Relaxed surfaces of AlGdO3 (Pnma)

Miller indices refer to the conventional cell with roughly a = 6.3 Å, b = 10.8 Å, c = 3.8 Å. A slab's termination, or an adsorbate's site, needn't be the most stable one. Unless it was free, the lattice is the bulk crystal's, which may come from another functional.

A (101) slab (16 Al, 16 Gd and 48 O atoms), relaxed in r2SCAN with the first 30 atoms held:
80
Lattice="7.4008 0 0 0 10.5763 0 0 0 27.8079" pbc="T T F"
Al 3.282 7.932 11.529
O 1.512 7.932 11.859
O 5.424 2.644 11.988
Gd 1.412 0 12.262
Gd 5.112 0 12.262
Gd 1.412 5.288 12.262
Gd 5.112 5.288 12.262
O 4.801 7.932 12.536
O 1.312 2.644 12.665
Al 6.943 2.644 12.995
O 3.277 0.95 13.26
O 3.277 4.339 13.26
O 6.858 0.95 13.457
Al 2.906 2.644 13.549
O 6.858 4.339 13.457
Al 5.323 7.932 14.259
O 1.371 6.238 14.351
O 1.371 9.627 14.351
O 4.952 6.238 14.548
O 4.952 9.627 14.548
Al 1.286 7.932 14.813
O 6.916 7.932 15.143
O 3.428 2.644 15.272
Gd 3.116 0 15.546
Gd 6.817 0 15.546
Gd 3.116 5.288 15.546
Gd 6.817 5.288 15.546
O 2.805 7.932 15.82
O 6.717 2.644 15.949
Al 4.946 2.644 16.279
O 1.548 6.234 8.008
O 5.292 6.263 8.042
O 1.548 9.63 8.008
O 5.292 9.601 8.042
Al 1.575 7.932 8.402
Al 5.229 7.932 8.45
O 0.094 2.644 8.66
Gd 7.092 0.191 8.952
Gd 7.092 5.097 8.952
Gd 3.385 5.376 9.062
O 3.411 7.932 9.085
Gd 3.385 10.489 9.062
O 7.228 7.932 9.171
O 3.324 2.644 9.285
Al 1.565 2.644 9.652
O 5.236 0.953 10.015
O 5.236 4.336 10.015
O 1.478 0.956 10.195
O 1.478 4.332 10.195
Al 4.869 2.644 10.26
Al 7.366 7.932 10.971
O 3.331 6.191 11.144
O 3.331 9.673 11.144
O 6.919 6.246 11.193
O 6.919 9.618 11.193
O 1.31 0.958 16.615
O 1.31 4.33 16.615
O 4.898 0.903 16.663
O 4.898 4.385 16.663
Al 0.863 2.644 16.837
Al 3.36 7.932 17.547
O 6.75 6.245 17.613
O 6.75 9.62 17.613
O 2.993 6.241 17.793
O 2.993 9.624 17.793
Al 6.663 7.932 18.156
O 4.905 7.932 18.523
O 1.001 2.644 18.637
Gd 4.843 0.087 18.746
O 4.817 2.644 18.723
Gd 4.843 5.201 18.746
Gd 1.137 5.479 18.856
Gd 1.137 10.386 18.856
O 0.734 7.932 19.147
Al 3 2.644 19.358
Al 6.654 2.644 19.406
O 6.681 0.946 19.8
O 2.937 0.975 19.766
O 2.937 4.313 19.766
O 6.681 4.342 19.8

A (001) slab (12 Al, 12 Gd and 36 O atoms), relaxed in r2SCAN with the first 20 atoms held:
60
Lattice="6.3244 0 0 0 10.5763 0 0 0 25.7813" pbc="T T F"
O 3.286 2.644 11.534
Al 5.107 2.644 11.606
O 1.05 6.238 11.814
O 1.05 9.627 11.814
Gd 3.162 0 11.93
Gd 3.162 5.288 11.93
O 5.274 0.95 12.045
O 5.274 4.339 12.045
Al 1.217 7.932 12.254
O 3.038 7.932 12.326
Al 4.38 7.932 13.527
O 6.2 7.932 13.456
O 2.112 0.95 13.736
O 2.112 4.339 13.736
Gd 0 0 13.852
Gd 0 5.288 13.852
O 4.212 6.238 13.967
O 4.212 9.627 13.967
O 0.124 2.644 14.248
Al 1.945 2.644 14.176
O 1.211 6.223 8.023
O 1.211 9.641 8.023
O 5.235 0.959 8.062
O 5.235 4.329 8.062
Gd 3.167 0.056 8.272
Gd 3.167 5.232 8.272
O 3.212 7.932 8.274
Al 1.353 7.932 8.352
O 3.232 2.644 8.466
Al 5.037 2.644 8.493
O 6.223 7.932 9.512
Al 4.431 7.932 9.557
Gd 0.015 5.35 9.866
Gd 0.015 10.515 9.866
O 2.033 0.918 10
Al 2.376 2.644 10.028
O 5.963 2.644 10.038
O 2.033 4.37 10
O 4.179 6.245 10.055
O 4.179 9.619 10.055
O 2.801 2.644 15.743
O 1.017 6.245 15.726
O 1.017 9.619 15.726
O 5.196 0.918 15.781
Al 5.539 2.644 15.753
O 5.196 4.37 15.781
Gd 3.178 5.35 15.915
Gd 3.178 10.515 15.915
Al 1.269 7.932 16.224
O 3.062 7.932 16.27
O 0.07 2.644 17.315
Al 1.875 2.644 17.288
Al 4.516 7.932 17.429
Gd 0.005 0.056 17.509
Gd 0.005 5.232 17.509
O 0.05 7.932 17.507
O 2.073 0.959 17.719
O 2.073 4.329 17.719
O 4.373 6.223 17.758
O 4.373 9.641 17.758

A (301) slab (24 Al, 24 Gd and 72 O atoms), relaxed in r2SCAN with the first 40 atoms held:
120
Lattice="10.5763 0 0 0 13.1515 0 0 0 25.2203" pbc="T T F"
O 7.932 3.411 11.387
Al 2.644 5.685 11.387
O 6.238 1.408 11.627
O 9.627 1.408 11.627
O 2.644 9.868 11.604
O 0.95 12.363 11.634
O 4.339 12.363 11.634
Gd 0 3.699 11.686
Gd 5.288 3.699 11.686
O 0.95 5.99 11.745
O 4.339 5.99 11.745
Al 7.932 7.72 11.673
O 6.238 8.186 11.738
O 9.627 8.186 11.738
Gd 0 10.275 11.686
Gd 5.288 10.275 11.686
Al 2.644 12.829 11.699
O 7.932 10.681 11.768
Al 7.932 1.713 11.985
O 2.644 3.986 11.985
O 7.932 6.781 13.235
Al 2.644 9.055 13.235
O 2.644 0.086 13.453
Gd 0 0.493 13.534
Gd 5.288 0.493 13.534
O 0.95 2.582 13.483
O 4.339 2.582 13.483
Al 2.644 3.048 13.547
O 6.238 4.778 13.475
O 9.627 4.778 13.475
Gd 0 7.069 13.534
Gd 5.288 7.069 13.534
Al 7.932 11.09 13.522
O 7.932 0.9 13.616
O 0.95 9.36 13.593
O 4.339 9.36 13.593
O 6.238 11.556 13.586
O 9.627 11.556 13.586
Al 7.932 5.083 13.833
O 2.644 7.356 13.834
O 0.952 5.49 7.781
O 4.336 5.49 7.781
O 6.24 1.447 7.887
O 9.624 1.447 7.887
O 6.273 8.149 7.95
O 9.592 8.149 7.95
O 0.974 12.36 7.976
O 4.314 12.36 7.976
O 2.644 3.365 8.077
Gd 5.371 3.523 8.104
Gd 10.494 3.523 8.104
Al 2.644 5.19 8.185
Gd 0 10.209 8.173
Gd 5.288 10.209 8.173
Al 7.932 1.478 8.319
O 7.932 3.314 8.412
Al 2.644 12.231 8.422
Al 7.932 8.363 8.512
O 7.932 10.154 8.558
O 2.644 10.466 8.554
Al 2.644 2.283 9.492
O 7.932 0.092 9.556
Gd 0.041 6.855 9.555
Gd 5.247 6.855 9.555
Gd 5.398 0.307 9.71
Gd 10.466 0.307 9.71
O 2.644 6.16 9.69
O 6.238 4.783 9.793
O 9.627 4.783 9.793
O 0.956 8.934 9.766
O 4.332 8.934 9.766
O 2.644 0.429 9.856
O 0.935 2.537 9.868
O 4.353 2.537 9.868
Al 7.932 4.292 9.872
O 7.932 7.216 9.927
Al 2.644 9.394 9.926
O 6.108 11.302 9.853
O 9.757 11.302 9.853
Al 7.932 11.342 9.954
Al 7.932 1.374 15.294
O 2.644 3.551 15.293
Al 2.644 6.476 15.348
Al 2.644 12.577 15.267
O 0.95 5.984 15.428
O 4.338 5.984 15.428
O 6.223 8.23 15.352
O 9.641 8.23 15.352
O 7.932 10.338 15.364
O 0.82 12.617 15.368
O 4.469 12.617 15.368
O 6.244 1.833 15.455
O 9.62 1.833 15.455
O 7.932 4.608 15.53
Gd 0.11 10.46 15.51
Gd 5.178 10.46 15.51
Gd 5.329 3.913 15.666
Gd 10.535 3.913 15.666
Al 7.932 8.485 15.728
O 2.644 10.676 15.664
O 7.932 0.301 16.666
O 2.644 0.614 16.663
Al 2.644 2.405 16.708
O 2.644 7.454 16.808
Al 7.932 11.688 16.798
Al 2.644 9.289 16.901
Gd 0 0.558 17.047
Gd 5.288 0.558 17.047
Al 7.932 5.577 17.035
Gd 0.083 7.245 17.116
Gd 5.205 7.245 17.116
O 7.932 7.403 17.143
O 6.262 11.559 17.244
O 9.602 11.559 17.244
O 0.985 2.618 17.27
O 4.304 2.618 17.27
O 0.952 9.321 17.334
O 4.336 9.321 17.334
O 6.24 5.277 17.439
O 9.624 5.277 17.439

A (100) slab (8 Al, 8 Gd and 24 O atoms), relaxed in r2SCAN with the first 14 atoms held:
40
Lattice="3.8437 0 0 0 10.5763 0 0 0 27.3014" pbc="T T F"
O 3.448 2.644 11.946
Gd 0 0 12.07
Gd 0 5.288 12.07
O 0.396 7.932 12.194
O 1.806 0.95 13.12
O 1.806 4.339 13.12
Al 2.246 2.644 13.287
Al 0.324 7.932 14.014
O 3.728 6.238 14.182
O 3.728 9.627 14.182
O 2.318 2.644 15.108
Gd 1.922 0 15.232
Gd 1.922 5.288 15.232
O 1.526 7.932 15.356
O 3.609 6.27 7.853
O 3.609 9.594 7.853
Al 0.001 7.932 8.186
Gd 1.89 0.13 8.922
Gd 1.89 5.158 8.922
O 1.516 7.932 9.113
O 1.963 2.644 9.193
O 3.828 0.887 9.937
O 3.828 4.401 9.937
Al 3.531 2.644 10.113
Al 1.626 7.932 10.905
O 2.011 6.211 10.993
O 2.011 9.654 10.993
O 0.089 0.922 16.308
O 0.089 4.366 16.308
Al 3.548 2.644 16.396
Al 1.608 7.932 17.189
O 1.907 6.176 17.365
O 1.907 9.689 17.365
O 0.043 7.932 18.111
O 3.44 2.644 18.188
Gd 3.813 5.418 18.379
Gd 3.813 10.446 18.379
Al 1.923 2.644 19.114
O 1.689 0.982 19.448
O 1.689 4.306 19.448
